Relaxed structures: Immm RbO(001) on P63/mmc AgAlO2(10-10)

3 cells of RbO(001) on 2 of AgAlO2(10-10), with [010] along [1-210]; the film is strained by −1.6% and −3.6% in the plane and +2.2% along its normal. The learned potential PET-MAD placed the film on the substrate, for up to three pairs of terminations. DFT then relaxed up to 6 Å on each side of the interface, with the rest of the substrate held and the rest of the film rigid, and the same atoms of each slab alone.

The interface (32 Ag, 32 Al, 100 O and 36 Rb atoms), relaxed in r2SCAN+rVV10:
200
Lattice="5.7384 0 0 0 12.2236 0 0 0 56" pbc="T T F"
Ag 0.002 3.053 6.544
Ag 2.872 3.053 6.544
O 2.868 0.948 6.725
O 5.737 0.948 6.725
O 2.867 5.158 6.725
O 5.737 5.158 6.725
Al 1.434 0.211 7.562
Al 4.303 0.211 7.562
Al 1.434 5.895 7.561
Al 4.303 5.895 7.561
O 2.868 7.041 8.264
O 5.737 7.041 8.264
Ag 0.001 9.167 8.265
Ag 2.87 9.167 8.265
O 2.868 11.29 8.265
O 5.737 11.29 8.265
Ag 1.435 3.055 9.142
Ag 4.304 3.055 9.142
O 1.435 0.957 9.25
O 4.304 0.957 9.25
O 1.434 5.152 9.251
O 4.303 5.152 9.251
Al 0 6.134 10.014
Al 2.869 6.134 10.014
Al 0 12.2 10.015
Al 2.869 12.2 10.015
O 1.435 7.079 10.83
O 4.304 7.079 10.83
Ag 1.436 9.167 10.801
Ag 4.305 9.167 10.801
O 1.434 11.254 10.831
O 4.303 11.254 10.831
Ag 0.001 3.056 11.647
Ag 2.87 3.056 11.647
O 0 0.942 11.672
O 2.869 0.942 11.672
O 0 5.169 11.671
O 2.869 5.169 11.671
Al 1.435 0 12.493
Al 4.304 0 12.493
Al 1.435 6.112 12.493
Al 4.304 6.112 12.493
O 0 7.065 13.321
O 2.869 7.065 13.321
Ag 0 9.168 13.321
Ag 2.869 9.168 13.321
O 0 11.27 13.321
O 2.869 11.27 13.321
O 1.435 0.954 14.149
O 4.304 0.954 14.149
Ag 1.435 3.056 14.149
Ag 4.304 3.056 14.149
O 1.435 5.158 14.149
O 4.304 5.158 14.149
Al 0 0 14.977
Al 2.869 0 14.977
Al 0 6.112 14.977
Al 2.869 6.112 14.977
O 1.435 7.065 15.806
O 4.304 7.065 15.806
Ag 1.435 9.168 15.806
Ag 4.304 9.168 15.806
O 1.435 11.27 15.806
O 4.304 11.27 15.806
O 0 0.954 16.634
O 2.869 0.954 16.634
Ag 0 3.056 16.634
Ag 2.869 3.056 16.634
O 0 5.158 16.634
O 2.869 5.158 16.634
Al 1.435 0 17.462
Al 4.304 0 17.462
Al 1.435 6.112 17.462
Al 4.304 6.112 17.462
O 0 7.065 18.291
O 2.869 7.065 18.291
Ag 0 9.168 18.291
Ag 2.869 9.168 18.291
O 0 11.27 18.291
O 2.869 11.27 18.291
O 1.435 0.954 19.119
O 4.304 0.954 19.119
Ag 1.435 3.056 19.119
Ag 4.304 3.056 19.119
O 1.435 5.158 19.119
O 4.304 5.158 19.119
Al 0 0 19.947
Al 2.869 0 19.947
Al 0 6.112 19.947
Al 2.869 6.112 19.947
O 1.435 7.053 20.778
O 4.303 7.053 20.777
Ag 1.435 9.169 20.783
Ag 4.305 9.169 20.783
O 1.436 11.285 20.779
O 4.303 11.285 20.779
O 0.001 0.97 21.62
O 2.87 0.97 21.62
Ag 0 3.059 21.645
Ag 2.87 3.059 21.646
O 0.001 5.147 21.623
O 2.87 5.148 21.623
Al 1.437 0.03 22.424
Al 4.303 0.03 22.424
Al 1.437 6.091 22.426
Al 4.303 6.091 22.425
O 0.001 7.072 23.207
O 2.87 7.07 23.219
O 0.001 11.275 23.209
O 2.87 11.277 23.221
Ag 0.001 9.174 23.282
Ag 2.87 9.174 23.276
O 1.435 0.942 24.184
O 4.305 0.942 24.183
Ag 1.435 3.063 24.203
Ag 4.305 3.063 24.203
O 1.436 5.185 24.188
O 4.304 5.185 24.188
Al 0.001 6.311 24.863
Al 2.871 6.313 24.889
Al 0.001 12.042 24.862
Al 2.871 12.04 24.888
O 1.428 7.038 25.766
O 4.313 7.038 25.767
Ag 1.446 9.178 25.845
Ag 4.296 9.179 25.847
O 1.428 11.319 25.767
O 4.313 11.319 25.768
Rb 0.04 3.132 28.42
Rb 0.019 7.163 28.437
Rb 0.019 11.3 28.429
O 0.772 1.135 30.098
O 5.039 1.139 30.101
O 0.772 5.121 30.109
O 5.038 5.118 30.112
O 0.763 9.239 30.107
O 5.039 9.239 30.115
Rb 2.906 1.129 31.734
Rb 2.906 5.185 31.739
Rb 2.902 9.268 31.734
Rb 0.037 7.188 31.821
Rb 0.038 11.303 31.815
Rb 0.038 3.129 31.861
O 2.166 3.161 33.597
O 3.65 3.161 33.598
O 2.163 7.234 33.586
O 3.649 7.235 33.585
O 2.164 11.314 33.583
O 3.65 11.314 33.582
Rb 2.905 1.126 35.311
Rb 2.905 5.201 35.311
Rb 2.905 9.275 35.311
Rb 0.039 3.162 35.411
Rb 0.039 7.236 35.411
Rb 0.039 11.311 35.411
O 5.027 1.1 37.154
O 0.793 1.154 37.157
O 0.793 5.228 37.157
O 5.027 5.175 37.154
O 5.027 9.249 37.154
O 0.793 9.303 37.157
Rb 0.036 3.163 38.902
Rb 0.036 7.238 38.902
Rb 0.036 11.312 38.902
Rb 2.908 1.125 39.001
Rb 2.908 5.199 39.001
Rb 2.908 9.274 39.001
O 2.158 3.137 40.744
O 3.662 3.191 40.748
O 2.158 7.212 40.744
O 3.662 7.265 40.748
O 2.158 11.286 40.744
O 3.662 11.34 40.748
Rb 2.905 1.126 42.492
Rb 2.905 5.201 42.492
Rb 2.905 9.275 42.492
Rb 0.039 3.162 42.591
Rb 0.039 7.236 42.591
Rb 0.039 11.311 42.591
O 0.788 1.123 44.321
O 5.024 1.122 44.314
O 0.788 5.198 44.321
O 5.024 5.196 44.314
O 0.788 9.272 44.321
O 5.024 9.271 44.314
Rb 2.905 1.117 46.096
Rb 0.03 3.159 46.127
Rb 2.905 5.191 46.096
Rb 0.03 7.233 46.127
Rb 2.905 9.266 46.096
Rb 0.03 11.308 46.127
O 2.148 3.154 47.838
O 2.148 7.229 47.838
O 2.148 11.303 47.838
O 3.655 3.155 47.853
O 3.655 7.229 47.853
O 3.655 11.304 47.853
Rb 2.884 1.12 49.441
Rb 2.884 5.194 49.441
Rb 2.884 9.269 49.441

The strained slab of Immm RbO(001) alone (36 O and 36 Rb atoms), relaxed in r2SCAN+rVV10:
72
Lattice="5.7384 0 0 0 12.2236 0 0 0 34.56" pbc="T T F"
Rb 0.034 3.179 6.823
Rb 0.031 7.254 6.824
Rb 0.038 11.327 6.823
O 0.792 1.141 8.37
O 5.029 1.141 8.375
O 0.79 5.216 8.37
O 5.028 5.215 8.377
O 0.791 9.289 8.372
O 5.028 9.291 8.378
Rb 2.911 1.143 10.08
Rb 2.91 5.217 10.081
Rb 2.91 9.292 10.082
Rb 0.043 3.178 10.161
Rb 0.043 7.252 10.162
Rb 0.043 11.329 10.162
O 2.166 3.18 11.907
O 3.659 3.181 11.907
O 2.165 7.255 11.908
O 3.659 7.255 11.907
O 2.165 11.33 11.907
O 3.659 11.33 11.907
Rb 2.91 1.144 13.64
Rb 2.91 5.218 13.64
Rb 2.91 9.293 13.64
Rb 0.044 3.18 13.74
Rb 0.044 7.254 13.74
Rb 0.044 11.329 13.74
O 5.032 1.118 15.483
O 0.798 1.172 15.487
O 0.798 5.246 15.487
O 5.032 5.192 15.483
O 0.798 9.321 15.487
O 5.032 9.267 15.483
Rb 0.041 3.181 17.231
Rb 0.041 7.256 17.231
Rb 0.041 11.33 17.231
Rb 2.913 1.143 17.33
Rb 2.913 5.217 17.33
Rb 2.913 9.291 17.33
O 2.163 3.155 19.073
O 3.667 3.209 19.077
O 2.163 7.23 19.073
O 3.667 7.283 19.077
O 2.163 11.304 19.073
O 3.667 11.358 19.077
Rb 2.91 1.144 20.821
Rb 2.91 5.218 20.821
Rb 2.91 9.293 20.821
Rb 0.044 3.18 20.921
Rb 0.044 7.254 20.921
Rb 0.044 11.329 20.921
O 0.793 1.141 22.65
O 5.029 1.14 22.643
O 0.793 5.216 22.65
O 5.029 5.214 22.643
O 0.793 9.29 22.65
O 5.029 9.289 22.643
Rb 2.909 1.135 24.425
Rb 2.909 5.209 24.425
Rb 2.909 9.284 24.425
Rb 0.035 3.176 24.456
Rb 0.035 7.251 24.456
Rb 0.035 11.325 24.456
O 2.153 3.172 26.167
O 3.66 3.172 26.183
O 2.153 7.247 26.167
O 3.66 7.247 26.183
O 2.153 11.321 26.167
O 3.66 11.322 26.183
Rb 2.889 1.138 27.77
Rb 2.889 5.212 27.77
Rb 2.889 9.287 27.77
